Relaxed structures: amorphous SiO2/HfO2 with an oxide layer of 50% Pa and 50% Ti

Each slab has the added oxide between SiO2 below and HfO2 above. Learned potentials melted, quenched and relaxed it. DFT then relaxed only its middle, for up to 12 steps.

A slab (Hf24O114Pa4Si24Ti4), relaxed in r2SCAN:
170
Lattice="10.5 0 0 0 10.5 0 0 0 29" pbc="T T F"
O 4.412 6.795 5.076
O 7.144 5.593 5.177
O 6.762 8.245 5.215
O 9.366 8.758 5.224
O 7.743 0.365 5.41
O 1.712 7.989 5.406
O 1.966 5.513 5.612
Si 6.051 6.814 5.591
O 9.973 4.476 5.658
Si 2.872 6.86 5.796
Si 7.913 9.271 5.804
O 7.751 3.126 5.955
Si 8.308 4.665 5.981
Si 0.274 8.526 6.044
O 5.55 1.588 6.085
Si 7.18 1.645 6.285
Si 0.908 4.649 6.518
O 0.64 10.018 6.535
O 3.124 0.401 6.636
O 1.903 3.441 7.041
Si 4.538 0.977 7.203
O 5.881 6.712 7.203
O 10.245 7.582 7.244
O 8.402 5.485 7.378
O 3.268 7.054 7.374
Si 1.796 0.036 7.506
O 7.734 9.245 7.453
O 4.245 4.676 7.578
O 7.498 1.3 7.863
O 0.429 5.288 7.95
Si 4.544 6.226 7.961
Si 9.655 6.299 8.028
Si 3.195 3.532 8.053
O 5.365 10.351 8.054
O 4.045 2.17 8.161
O 1.057 1.199 8.401
Si 6.973 10.341 8.412
O 2.264 9.379 8.552
O 3.026 4.09 9.605
O 4.527 6.301 9.573
O 9.339 6.455 9.609
Si 0.528 1.322 9.888
O 7.154 10.25 9.979
O 9.443 1.146 10.053
Si 2.151 9.319 10.187
O 1.042 2.727 10.392
Si 4.066 5.009 10.489
O 1.191 8.131 10.704
Si 8.489 0.067 10.822
O 1.363 0.189 10.751
O 9.306 9.194 10.767
O 5.381 4.208 10.972
O 3.523 9.235 11.027
Si 9.487 5.824 11.113
O 0.347 4.967 11.331
O 8.241 4.938 11.58
Si 10.405 8.438 11.665
Si 0.821 3.526 11.766
O 3.347 5.529 11.869
O 9.768 7.051 12.134
O 8.085 0.608 12.262
Hf 6.526 4.702 12.497
O 6.048 6.634 12.491
O 10.376 2.538 12.641
Si 3.939 9.598 12.559
O 2.18 3.441 12.707
O 5.513 9.301 12.719
O 3.259 0.537 12.929
O 0.222 9.377 12.961
Si 3.155 4.686 13.255
Si 6.235 7.97 13.354
Pa 1.21 0.98 13.459
O 6.79 2.774 13.453
O 7.835 8.318 13.469
O 3.291 8.65 13.745
O 4.576 4.139 13.841
Ti 8.021 1.391 13.91
O 9.794 0.748 14.339
O 2.33 5.518 14.366
O 7.017 5.065 14.668
O 7.531 0.005 14.922
O 5.712 7.664 14.883
Pa 9.169 9.038 14.865
O 0.163 7.448 14.984
O 1.457 2.034 15.255
Hf 5.939 3.344 15.28
Si 2.991 8.985 15.284
O 1.643 9.961 15.279
O 5.07 1.458 15.352
O 7.988 2.647 15.634
O 0.14 4.711 15.75
Ti 1.242 6.273 15.656
Hf 6.717 6.447 16.041
O 2.721 7.583 16.074
O 8.195 7.783 16.199
O 3.885 9.675 16.491
O 5.141 4.869 16.566
Pa 9.523 3.466 16.764
O 9.898 0.82 16.864
Hf 1.453 0.894 16.86
Ti 5.041 0.841 16.954
O 8.261 5.215 17.311
O 6.03 2.431 17.5
O 3.316 1.602 17.554
O 1.046 6.521 17.631
O 6.532 10.274 17.813
O 0.899 2.606 18.006
Hf 2.864 8.152 18.078
O 1.452 9.622 18.103
Hf 8.514 0.393 18.228
O 6.212 6.57 18.167
Ti 4.862 5.331 18.294
O 9.165 9.09 18.452
O 8.615 2.536 18.615
O 3.319 6.154 18.619
O 4.362 8.809 19.099
Pa 8.267 6.259 19.214
Hf 3.321 2.33 19.416
O 4.79 3.839 19.383
O 10.037 4.632 19.352
Hf 6.537 2.623 19.478
Hf 1.196 5.898 19.494
O 4.9 1.136 19.69
Hf 0.236 9.231 19.677
Hf 5.958 9.637 19.687
O 9.969 0.656 19.754
Hf 0.082 2.593 19.807
O 10.005 7.222 19.855
O 1.917 7.862 20.012
O 7.357 0.79 20.107
O 2.026 4.045 20.079
O 7.358 4.419 20.1
O 7.247 7.996 20.13
O 1.962 1.141 20.16
O 0.791 2.594 21.753
O 6.037 2.595 21.777
O 0.79 6.093 21.753
O 6.036 6.095 21.776
O 0.79 9.593 21.753
O 6.036 9.594 21.777
O 3.319 2.587 21.962
O 8.564 2.596 21.961
O 3.318 6.089 21.96
O 8.563 6.094 21.961
O 3.319 9.59 21.963
O 8.561 9.595 21.963
Hf 2.205 0.839 22.241
Hf 2.204 4.338 22.238
Hf 2.204 7.84 22.238
Hf 7.449 0.845 22.258
Hf 7.449 4.344 22.259
Hf 7.449 7.843 22.259
Hf 10.041 2.594 23.341
Hf 10.041 6.092 23.341
Hf 10.04 9.593 23.341
Hf 4.784 2.588 23.36
Hf 4.783 6.088 23.358
Hf 4.784 9.588 23.36
O 0.832 0.843 23.709
O 6.079 0.842 23.733
O 0.835 4.34 23.709
O 6.08 4.342 23.735
O 0.833 7.844 23.708
O 6.08 7.84 23.733
O 3.636 0.838 23.781
O 8.893 0.846 23.776
O 3.636 4.339 23.776
O 8.895 4.345 23.777
O 3.636 7.838 23.777
O 8.894 7.843 23.775

A slab (Hf24O114Pa4Si24Ti4), relaxed in r2SCAN:
170
Lattice="10.5 0 0 0 10.5 0 0 0 29" pbc="T T F"
O 4.008 6.889 5.046
O 0.987 2.714 5.184
O 1.86 5.415 5.172
O 1.375 8.033 5.229
O 0.278 0.039 5.376
O 5.607 4.732 5.416
O 6.736 7.254 5.43
Si 2.464 6.873 5.642
O 9.162 8.438 5.583
Si 5.41 6.345 5.74
O 5.872 1.86 5.767
Si 0.933 4.253 5.805
O 9.908 4.815 5.911
Si 0.179 8.973 5.883
Si 1.073 1.298 6.035
O 6.916 9.828 6.029
Si 6.163 3.413 6.233
Si 7.649 8.38 6.221
O 2.594 0.757 6.256
O 7.766 3.491 6.252
Si 6.219 0.589 6.764
Si 8.824 4.387 7.051
O 1.383 4.031 7.334
O 5.21 6.527 7.338
O 2.664 7.051 7.262
O 4.829 0.07 7.46
O 0.377 8.959 7.481
O 0.527 1.597 7.565
Si 3.307 0.58 7.711
O 5.564 3.476 7.734
O 8.032 5.595 7.731
O 7.77 8.082 7.831
O 7.292 1.156 7.876
Si 3.836 6.4 8.189
O 3.392 2.081 8.334
Si 0.557 3.048 8.313
O 9.531 3.603 8.291
O 3.46 4.846 8.312
Si 4.21 3.451 8.597
O 2.446 10.055 8.674
Si 8.292 6.824 8.774
Si 1.035 9.307 8.909
Si 7.012 0.991 9.504
O 9.733 6.664 9.544
O 10.413 10.246 9.541
O 4.002 6.773 9.741
O 0.977 2.837 9.828
O 6.519 9.976 9.922
O 7.257 7.039 10.002
O 1.334 8.121 9.96
O 5.969 2.066 10.119
O 8.423 1.233 10.253
O 4.205 3.971 10.275
Si 3.573 5.514 10.714
Si 9.516 0.168 10.784
Ti 7.175 8.593 10.915
O 1.974 5.581 10.959
Ti 0.534 6.806 10.968
Si 0.578 2.507 11.367
O 8.798 9.339 11.401
O 10.495 1.025 11.739
O 7.278 4.57 11.799
O 9.963 3.513 11.9
Pa 5.713 3.183 12.017
O 4.525 5.705 12.034
O 2.033 2.579 12.063
O 2.547 10.382 12.154
O 6.301 7.9 12.317
O 10.01 6.149 12.462
O 3.798 8.136 12.53
O 1.241 7.909 12.648
Si 2.766 1.362 12.827
Si 4.99 7.113 12.839
O 4.329 1.76 12.864
Si 2.472 8.942 12.903
O 7.101 2.269 13.232
Pa 8.765 4.541 13.261
O 5.716 4.178 14.087
O 2.006 1.284 14.257
O 5.23 6.733 14.349
O 0.132 4.375 14.453
O 2.472 9.232 14.531
Pa 0.872 6.428 14.652
O 8.571 6.241 14.848
O 2.789 5.787 15.051
Hf 6.52 2.615 15.237
O 8.462 3.194 15.285
Si 2.107 0.093 15.354
Hf 4.699 5.206 15.538
O 4.069 3.121 15.63
O 0.485 7.864 15.977
O 0.778 0.037 16.232
Ti 7.703 7.058 16.249
O 6.207 1.008 16.328
O 7.395 8.834 16.32
O 3.299 0.611 16.352
Pa 10.236 3.5 16.592
Si 3.277 2.227 16.686
O 6.159 3.993 16.7
O 0.501 5.496 16.721
O 5.959 6.546 16.714
O 1.74 2.715 16.871
Hf 6.319 9.981 17.515
O 8.729 6.646 17.732
Hf 0.259 7.273 17.917
O 9.856 1.718 17.983
O 8.879 4.135 17.984
O 4.573 8.957 18.105
Hf 0.492 0.04 18.176
O 4.038 2.327 18.16
O 4.048 5.357 18.153
O 9.665 9.059 18.174
O 1.661 8.739 18.533
Hf 5.576 3.763 18.592
Hf 5.344 7.022 18.592
O 7.516 0.227 18.903
O 6.833 8.23 19.085
O 1.199 6.107 19.224
O 6.551 5.491 19.328
O 2.043 0.597 19.375
O 6.893 2.715 19.459
Hf 8.67 2.013 19.628
Hf 8.54 5.428 19.571
Hf 3.259 9.276 19.654
O 1.912 3.4 19.76
Hf 2.783 5.223 19.793
Hf 8.47 9.078 19.767
Ti 3.083 2.064 19.905
O 4.001 7.257 20.145
O 9.724 0.25 20.227
O 9.424 7.219 20.168
O 4.346 0.34 20.276
O 4.352 3.706 20.29
O 9.494 3.766 20.31
O 3.124 1.993 21.88
O 8.374 1.996 21.869
O 3.124 5.492 21.881
O 8.378 5.498 21.866
O 3.12 9 21.881
O 8.374 9.007 21.866
O 0.406 1.997 22.072
O 5.652 1.994 22.074
O 0.406 5.494 22.068
O 5.652 5.497 22.067
O 0.403 8.999 22.073
O 5.65 8.997 22.068
Hf 9.793 7.246 22.35
Hf 4.535 0.246 22.364
Hf 9.79 0.249 22.354
Hf 4.539 3.745 22.361
Hf 9.791 3.745 22.351
Hf 4.538 7.246 22.361
Hf 1.876 1.994 23.466
Hf 7.129 1.995 23.457
Hf 1.875 5.492 23.464
Hf 7.128 5.497 23.451
Hf 1.874 8.996 23.467
Hf 7.127 8.997 23.453
O 3.171 0.245 23.842
O 8.423 0.249 23.829
O 3.172 3.742 23.837
O 8.423 3.748 23.822
O 3.173 7.245 23.837
O 8.425 7.249 23.819
O 0.728 0.247 23.887
O 5.982 0.244 23.886
O 0.728 3.746 23.888
O 5.983 3.75 23.882
O 0.73 7.243 23.882
O 5.984 7.248 23.881

A slab (Hf24O114Pa4Si24Ti4), relaxed in r2SCAN:
170
Lattice="10.5 0 0 0 10.5 0 0 0 29" pbc="T T F"
O 7.545 0.778 5.032
O 10.329 0.141 5.148
O 1.851 8.677 5.26
O 4.796 1.503 5.376
O 2.276 0.732 5.526
O 6.737 3.185 5.544
O 2.401 5.958 5.478
Si 8.825 0.057 5.76
Si 6.364 1.635 5.789
O 4.416 7.71 5.761
O 8.548 8.969 5.755
Si 2.773 7.508 5.913
Si 1.202 10.078 5.853
O 2.776 3.269 6.036
O 6.147 5.694 5.955
Si 3.366 1.736 6.143
Si 2.027 4.667 6.445
O 0.393 4.509 6.492
Si 6.69 4.343 6.656
O 9.346 6.672 6.696
Si 5.548 6.995 6.717
Si 8.456 7.984 7.021
O 8.212 4.478 7.199
O 6.854 7.806 7.229
O 8.913 0.657 7.292
Si 9.656 5.201 7.307
O 6.475 1.238 7.371
O 0.888 9.844 7.444
O 2.497 7.604 7.513
O 3.584 1.217 7.658
O 5.593 3.934 7.798
O 2.55 5.073 7.934
O 4.798 6.534 8.077
O 9.142 8.653 8.325
Si 7.773 1.135 8.354
Si 3.217 6.475 8.423
Si 0.05 9.358 8.746
O 10.115 5.268 8.855
O 8.514 2.423 8.996
Si 3.765 1.36 9.265
Si 5.602 3.823 9.483
O 7.272 0.166 9.554
O 4.683 0.09 9.719
O 10.275 0.15 9.685
O 4.35 2.844 9.68
O 0.776 8.257 9.698
O 2.971 6.556 9.991
O 5.522 5.299 10.121
O 2.433 1.468 10.156
Si 10.24 5.013 10.403
O 6.694 3.083 10.523
O 6.284 8.435 10.537
Si 6.043 10.046 10.454
Si 8.279 2.7 10.58
O 1.105 4.211 10.567
O 9.049 4.084 11.038
Ti 5.889 6.729 11.236
Si 0.432 7.919 11.245
Si 10.1 0.361 11.287
O 10.093 6.433 11.281
O 8.798 1.403 11.413
Si 2.989 6.45 11.617
Pa 2.105 2.844 11.825
O 10.128 9.243 11.835
O 5.959 0.129 11.984
O 0.763 1.184 12.018
O 1.776 7.483 12.033
O 4.377 7.151 12.088
O 3.088 4.928 12.179
O 6.671 5.711 12.491
O 4.211 2.385 12.655
O 0.627 3.67 13.197
Ti 4.983 0.888 13.342
Pa 9.771 5.109 13.735
Pa 5.679 4.21 13.798
O 7.929 3.83 13.988
O 3.619 10.375 14.073
O 8.958 1.337 14.336
O 0.976 6.205 14.335
O 1.023 0.256 14.541
O 6.004 1.814 14.535
O 8.78 6.775 14.558
O 5.373 5.843 14.897
Si 10.03 0.458 15.109
Si 2.389 10.042 15.099
O 4.257 3.392 15.275
O 2.049 8.456 15.259
Si 1.435 7.011 15.664
O 9.544 9.503 15.731
Hf 8.391 2.713 15.792
O 9.817 4.312 15.785
O 6.871 7.878 16.023
O 6.64 3.965 16.132
Ti 8.66 7.807 16.058
Ti 5.339 2.556 16.44
O 2.729 0.204 16.526
O 10.039 1.37 16.515
O 2.499 6.17 16.539
O 0.069 7.015 16.626
Hf 6.305 6.077 16.655
O 7.095 1.469 16.877
O 8.236 6.314 17.431
Hf 9.98 5.151 17.685
O 4.816 1.333 17.88
O 8.7 3.595 17.903
O 4.664 3.841 17.881
O 4.883 6.566 17.899
O 8.285 8.999 18.015
Hf 3.228 5.282 18.122
Pa 10.145 10.291 18.089
O 1.35 4.295 18.177
O 1.464 9.06 18.169
O 4.914 9.371 18.28
Hf 6.616 0.108 18.401
Hf 3.138 0.029 18.471
O 1.094 1.157 18.761
O 8.698 0.927 19.021
O 10.157 6.614 19.344
O 2.988 6.711 19.537
Hf 4.879 2.74 19.625
Hf 8.289 7.718 19.644
Hf 4.936 7.836 19.602
Hf 8.201 2.798 19.678
Hf 1.487 2.89 19.679
Hf 1.313 7.823 19.725
O 6.467 1.475 19.821
O 3.215 1.57 19.825
O 6.635 6.755 19.77
O 10.103 3.657 20.139
O 6.597 3.946 20.122
O 3.175 4.083 20.075
O 3.094 9.208 20.142
O 6.712 9.248 20.1
O 10.124 9.161 20.093
O 1.375 2.798 21.775
O 4.876 2.798 21.772
O 8.378 2.8 21.77
O 1.368 8.049 21.767
O 4.877 8.048 21.767
O 8.387 8.05 21.767
O 1.375 0.077 21.962
O 4.876 0.073 21.963
O 8.378 0.076 21.959
O 1.373 5.324 21.963
O 4.874 5.323 21.964
O 8.375 5.326 21.959
Hf 6.628 9.461 22.249
Hf 3.122 4.209 22.257
Hf 6.626 4.21 22.254
Hf 10.123 4.207 22.255
Hf 3.123 9.462 22.251
Hf 10.126 9.457 22.253
Hf 1.375 1.542 23.357
Hf 4.876 1.545 23.354
Hf 8.378 1.543 23.353
Hf 1.372 6.796 23.352
Hf 4.875 6.795 23.351
Hf 8.377 6.795 23.35
O 3.126 2.838 23.73
O 6.627 2.837 23.725
O 10.121 2.835 23.729
O 3.121 8.089 23.719
O 6.628 8.088 23.719
O 10.126 8.087 23.73
O 3.125 0.396 23.778
O 6.627 0.396 23.777
O 10.126 0.392 23.78
O 3.124 5.649 23.779
O 6.626 5.648 23.778
O 10.123 5.644 23.779

A slab (Hf24O114Pa4Si24Ti4), relaxed in r2SCAN:
170
Lattice="10.5 0 0 0 10.5 0 0 0 29" pbc="T T F"
O 3.939 5.173 5.106
O 6.318 6.711 5.084
O 1.421 1.264 5.338
O 8.316 8.392 5.262
O 9.181 1.003 5.404
O 1.202 4.577 5.402
O 3.978 0.631 5.538
O 0.269 9.429 5.538
O 8.992 4.563 5.6
O 10.44 6.802 5.61
O 5.67 9.144 5.57
O 6.534 1.057 5.762
Si 5.37 5.598 5.775
Si 6.825 8.054 5.845
Si 0.126 0.5 5.921
O 6.305 4.277 5.932
Si 2.709 4.539 5.994
Si 9.786 8.22 5.968
Si 10.389 5.257 6.083
Si 5.329 0.082 6.213
Si 2.78 1.459 6.207
O 3.137 3.019 6.291
Si 7.97 1.132 6.485
Si 7.769 4.099 6.59
O 8.038 2.604 7.12
O 4.993 6.322 7.176
O 2.613 5.385 7.378
O 0.086 0.824 7.533
O 7.034 8.044 7.474
O 9.595 8.329 7.584
O 8.042 10.459 7.597
O 2.591 0.856 7.708
O 10.423 5.112 7.717
O 5.168 0.045 7.836
O 7.86 4.992 7.94
Si 3.793 6.082 8.219
Si 8.206 8.943 8.162
Si 1.27 0.757 8.634
Si 9.235 4.966 8.809
O 3.134 7.461 8.776
O 4.496 5.074 9.272
O 1.501 9.769 9.326
Si 4.926 0.223 9.436
O 9.512 3.533 9.51
O 1.11 1.977 9.64
Si 2.625 8.652 9.798
O 8.186 8.94 9.776
O 4.283 1.637 9.94
O 9.053 6.013 10.037
O 6.382 0.236 10.13
O 4.01 9.508 10.052
Si 0.342 3.198 10.378
O 1.194 4.564 10.601
Si 5.115 5.193 10.746
Si 7.499 9.891 10.92
O 6.593 5.856 11.013
O 2.024 7.832 11.081
Si 4.151 2.289 11.432
O 4.88 3.764 11.445
Si 8.202 5.774 11.405
O 4.228 6.386 11.397
O 8.629 0.382 11.546
O 10.306 2.602 11.801
O 2.618 2.345 11.899
O 6.727 8.998 12.044
Pa 1.978 5.93 12.138
O 8.419 4.428 12.217
O 8.593 6.989 12.427
Si 9.43 1.379 12.537
O 4.95 1.403 12.564
Pa 5.372 7.629 12.967
O 0.273 0.773 13.229
O 1.678 4.339 13.244
Ti 1.421 2.267 13.401
O 4.113 9.261 13.387
O 0.587 6.835 13.637
O 8.471 2.041 13.662
O 3.689 6.205 13.739
Si 9.466 7.045 13.829
Ti 4.215 0.475 13.931
O 6.269 4.88 14.149
Hf 8.049 4.02 14.166
O 2.729 1.337 14.344
O 9.183 8.498 14.463
O 9.1 5.683 14.687
O 0.281 2.905 14.842
O 5.702 7.369 14.889
Pa 4.626 5.348 15.474
O 5.114 0.541 15.641
O 4.966 3.228 15.784
O 2.585 4.51 15.826
O 0.208 0.161 15.938
Ti 9.784 1.761 15.861
Pa 1.095 5.768 16.025
O 8.262 0.335 16.098
O 8.266 3.232 16.095
Ti 9.506 9.321 16.112
O 2.899 7.044 16.151
O 10.364 7.298 16.453
Si 4.741 1.884 16.596
O 7.781 8.415 16.88
Hf 6.631 10.055 16.977
O 3.386 1.787 17.44
O 10.268 2.417 17.537
O 5.936 1.624 17.676
O 4.871 5.741 17.693
O 7.552 5.579 17.819
O 5.04 8.798 17.763
O 10.051 5.191 17.899
Hf 8.511 3.739 18.015
Hf 3.468 7.335 18.041
O 9.901 9.035 18.032
Hf 8.852 7.146 18.13
O 2.019 5.89 18.308
O 8.324 1.912 18.995
O 2.354 8.552 19.031
O 6.994 10.243 18.959
Hf 6.085 5.641 19.301
O 1.531 0.554 19.377
Hf 3.105 1.861 19.373
O 6.904 3.813 19.433
Hf 10.392 1.829 19.494
O 7.186 7.394 19.506
Hf 6.419 1.84 19.64
O 1.652 3.261 19.551
Hf 0.738 5.113 19.58
Hf 5.735 8.905 19.647
Hf 0.604 9.157 19.576
O 10.099 7.079 19.889
O 4.517 3.182 20.01
O 9.701 3.754 20.049
O 4.585 7.092 19.975
O 4.601 0.286 20.052
O 9.702 0.068 20.194
O 0.532 1.848 21.7
O 5.783 1.849 21.702
O 0.533 5.358 21.697
O 5.783 5.354 21.701
O 0.535 8.856 21.698
O 5.784 8.855 21.701
O 3.256 1.859 21.895
O 8.505 1.86 21.895
O 3.256 5.358 21.896
O 8.504 5.358 21.893
O 3.256 8.857 21.894
O 8.507 8.857 21.895
Hf 4.371 0.108 22.184
Hf 9.621 0.108 22.182
Hf 4.37 3.609 22.188
Hf 9.619 3.61 22.184
Hf 4.371 7.109 22.185
Hf 9.621 7.108 22.182
Hf 1.785 1.855 23.284
Hf 7.036 1.856 23.286
Hf 1.784 5.357 23.283
Hf 7.036 5.357 23.286
Hf 1.785 8.857 23.284
Hf 7.037 8.856 23.285
O 0.492 0.108 23.655
O 2.933 0.107 23.708
O 5.743 0.108 23.657
O 8.184 0.107 23.708
O 0.493 3.609 23.653
O 2.933 3.607 23.711
O 5.742 3.607 23.659
O 8.184 3.609 23.711
O 0.492 7.109 23.655
O 2.933 7.107 23.709
O 5.742 7.111 23.657
O 8.184 7.106 23.71

A slab (Hf24O114Pa4Si24Ti4), relaxed in r2SCAN:
170
Lattice="10.5 0 0 0 10.5 0 0 0 30" pbc="T T F"
O 1.486 5.811 5.452
O 1.448 0.438 5.746
O 2.027 2.975 5.708
O 0.643 8.482 5.808
O 9.312 0.175 6.127
O 3.98 1.221 6.123
O 10.128 4.132 6.205
Si 1.259 4.335 6.165
O 6.756 0.891 6.289
Si 2.407 1.551 6.442
Si 1.515 7.2 6.361
O 5.111 9.277 6.37
Si 0.287 9.986 6.368
O 3.102 7.544 6.575
Si 5.26 0.381 6.694
Si 8.188 0.898 7.101
Si 4.492 8.036 7.253
O 8.543 2.497 7.428
O 7.865 5.227 7.381
O 5.612 6.841 7.448
Si 9.067 4.085 7.46
O 1.867 4.511 7.668
O 0.76 6.857 7.767
O 0.387 9.993 7.991
O 2.063 1.444 8.072
Si 6.961 6.324 8.247
O 5.217 0.581 8.294
O 8.077 10.421 8.446
Si 0.943 5.465 8.588
O 10.018 4.666 8.711
O 7.754 7.709 8.68
O 4.125 8.691 8.71
Si 0.948 0.635 8.992
Si 7.736 9.179 9.403
Si 4.861 9.972 9.403
O 6.536 5.487 9.612
O 10.302 1.599 9.675
O 6.255 9.388 9.997
O 1.434 5.855 10.077
O 1.694 10.366 10.206
O 4.125 0.195 10.595
O 8.798 9.354 10.608
Si 6.487 4.951 11.163
Si 10.491 1.95 11.264
O 1.64 2.22 11.395
O 6.017 3.403 11.409
O 0.395 8.041 11.429
Si 1.107 6.569 11.502
Si 1.838 0.583 11.666
O 7.972 4.854 11.798
Si 9.398 8.518 11.836
O 5.491 5.951 12.005
O 8.449 7.243 12.07
O 0.261 0.5 12.191
O 9.395 2.596 12.183
O 2.543 6.856 12.23
Si 4.453 10.381 12.158
O 0.005 5.676 12.312
O 4.883 8.844 12.323
O 5.531 0.995 12.514
O 2.922 0.058 12.722
Si 8.917 5.805 12.67
Ti 4.308 7.171 12.672
Si 5.564 2.611 12.766
O 4.066 3.166 12.976
O 9.259 9.238 13.296
O 1.953 4.645 13.617
Si 2.933 3.456 14.068
Pa 9.655 1.562 14.219
O 6.399 2.685 14.152
O 8.669 5.708 14.278
O 2.317 2.034 14.528
O 4.069 7.305 14.461
O 7.761 0.215 14.575
O 7.037 8.089 14.601
Si 8.233 9.166 14.567
O 10.434 3.287 14.715
O 5.14 10.24 15.012
Pa 2.101 6.163 15.158
O 1.038 8.031 15.17
O 0.5 0.184 15.264
O 3.534 4.289 15.363
O 5.977 5.464 15.511
Ti 7.403 6.417 15.56
Hf 6.434 1.388 15.755
O 8.555 2.201 15.922
O 9.159 8.9 15.898
Si 0.301 9.226 15.984
Ti 2.789 1.223 16.132
Pa 4.931 8.709 16.25
O 4.468 2.032 16.291
Hf 9.65 4.086 16.431
O 0.739 5.271 16.44
O 3.146 9.87 16.68
Hf 4.974 4.117 16.802
O 3.206 6.557 16.897
O 8.315 5.528 16.956
O 6.767 7.622 17.147
O 6.586 2.939 17.216
O 6.397 10.279 17.194
O 1.779 2.05 17.287
O 0.747 9.359 17.51
O 3.547 4.08 18.225
O 5.634 5.441 18.247
O 9.724 3.424 18.266
O 4.148 8.243 18.535
Ti 7.239 6.014 18.593
O 9.152 7.855 18.701
Pa 7.661 9.282 18.721
Hf 2.37 9.411 18.713
O 8.724 0.771 18.794
O 3.292 0.767 18.94
Hf 7.713 2.623 18.914
Hf 2.873 5.965 18.887
Hf 2.404 2.705 19.176
O 1.589 7.49 19.342
O 7.929 4.588 19.519
O 1.443 4.682 19.532
O 6.157 1.97 19.79
O 6.811 7.345 19.823
O 6.097 9.754 20.058
O 0.911 9.857 20.114
Hf 10.06 4.218 20.225
O 0.779 2.341 20.264
Hf 10.353 7.917 20.312
Hf 4.71 0.843 20.4
Hf 10.046 0.788 20.39
Hf 4.969 7.951 20.413
O 3.814 6.288 20.611
O 3.556 2.477 20.825
O 8.829 2.539 20.797
O 9.623 6.106 20.766
O 3.633 9.48 20.837
O 8.918 9.481 20.785
O 4.879 0.807 22.478
O 10.126 0.817 22.466
O 4.883 4.31 22.476
O 10.127 4.314 22.47
O 4.883 7.802 22.481
O 10.13 7.811 22.471
O 2.352 0.803 22.662
O 7.598 0.817 22.67
O 2.352 4.302 22.664
O 7.601 4.319 22.675
O 2.356 7.801 22.669
O 7.601 7.814 22.673
Hf 3.468 2.554 22.955
Hf 8.714 2.567 22.955
Hf 3.47 6.05 22.959
Hf 8.716 6.066 22.959
Hf 3.469 9.553 22.96
Hf 8.713 9.566 22.953
Hf 0.879 0.805 24.05
Hf 6.13 0.812 24.064
Hf 0.88 4.303 24.053
Hf 6.129 4.312 24.066
Hf 0.881 7.803 24.054
Hf 6.132 7.81 24.068
O 4.836 2.562 24.433
O 10.086 2.562 24.426
O 4.833 6.054 24.441
O 10.084 6.061 24.432
O 4.833 9.559 24.439
O 10.083 9.566 24.424
O 2.028 2.551 24.477
O 7.279 2.564 24.485
O 2.025 6.05 24.478
O 7.278 6.066 24.491
O 2.024 9.553 24.477
O 7.276 9.564 24.483
